Relaxed structures: P63/mmc MoTe2(0001) on C2/c ZnSiO3(110)

6 cells of MoTe2(0001) on 2 of ZnSiO3(110), with [11-20] along [1-12]; the film is strained by +4.6% and −0.7% in the plane and −1.2% along its normal. The learned potential PET-MAD placed the film on the substrate, for up to three pairs of terminations. DFT then relaxed up to 6 Å on each side of the interface, with the rest of the substrate held and the rest of the film rigid, and the same atoms of each slab alone.

The strained slab of P63/mmc MoTe2(0001) alone (24 Mo and 48 Te atoms), relaxed in r2SCAN+rVV10:
72
Lattice="3.5407 6.426 0 -7.0266 6.426 0 0 0 38.4" pbc="T T F"
Te -0.244 2.498 6.992
Te -5.52 5.711 6.992
Te -1.997 5.71 6.992
Te 1.525 5.71 6.993
Te -3.749 8.923 6.993
Te -0.227 8.923 6.992
Mo -0.255 0.378 8.762
Mo -2.006 3.59 8.762
Mo 1.515 3.589 8.762
Mo -3.759 6.803 8.761
Mo -0.237 6.803 8.762
Mo -1.989 10.016 8.762
Te -0.246 2.5 10.533
Te -5.521 5.713 10.532
Te -1.998 5.711 10.531
Te 1.524 5.712 10.532
Te -3.75 8.925 10.531
Te -0.228 8.925 10.532
Te -0.251 0.436 13.911
Te -2.003 3.649 13.911
Te 1.519 3.649 13.911
Te -3.756 6.862 13.911
Te -0.233 6.862 13.911
Te -1.985 10.075 13.911
Mo -0.246 2.561 15.688
Mo -5.52 5.774 15.688
Mo -1.998 5.774 15.688
Mo 1.525 5.774 15.688
Mo -3.75 8.987 15.688
Mo -0.227 8.987 15.688
Te -0.255 0.436 17.464
Te -2.007 3.649 17.464
Te 1.516 3.649 17.464
Te -3.759 6.862 17.464
Te -0.237 6.862 17.464
Te -1.989 10.075 17.464
Te -0.245 2.551 20.945
Te -5.519 5.764 20.945
Te -1.997 5.764 20.945
Te 1.526 5.764 20.945
Te -3.749 8.977 20.945
Te -0.227 8.977 20.945
Mo -0.253 0.428 22.72
Mo -2.006 3.641 22.72
Mo 1.517 3.641 22.72
Mo -3.758 6.854 22.72
Mo -0.235 6.854 22.72
Mo -1.987 10.067 22.72
Te -0.246 2.552 24.493
Te -5.52 5.765 24.493
Te -1.998 5.765 24.493
Te 1.524 5.765 24.493
Te -3.75 8.978 24.493
Te -0.228 8.978 24.493
Te -0.251 0.48 27.867
Te -2.003 3.693 27.867
Te 1.519 3.693 27.867
Te -3.756 6.906 27.867
Te -0.233 6.906 27.867
Te -1.985 10.119 27.867
Mo -0.244 2.606 29.637
Mo -5.518 5.819 29.637
Mo -1.996 5.819 29.637
Mo 1.527 5.819 29.637
Mo -3.748 9.032 29.637
Mo -0.226 9.032 29.637
Te -0.249 0.481 31.408
Te -2.002 3.694 31.408
Te 1.521 3.694 31.408
Te -3.754 6.907 31.408
Te -0.231 6.907 31.408
Te -1.983 10.12 31.408
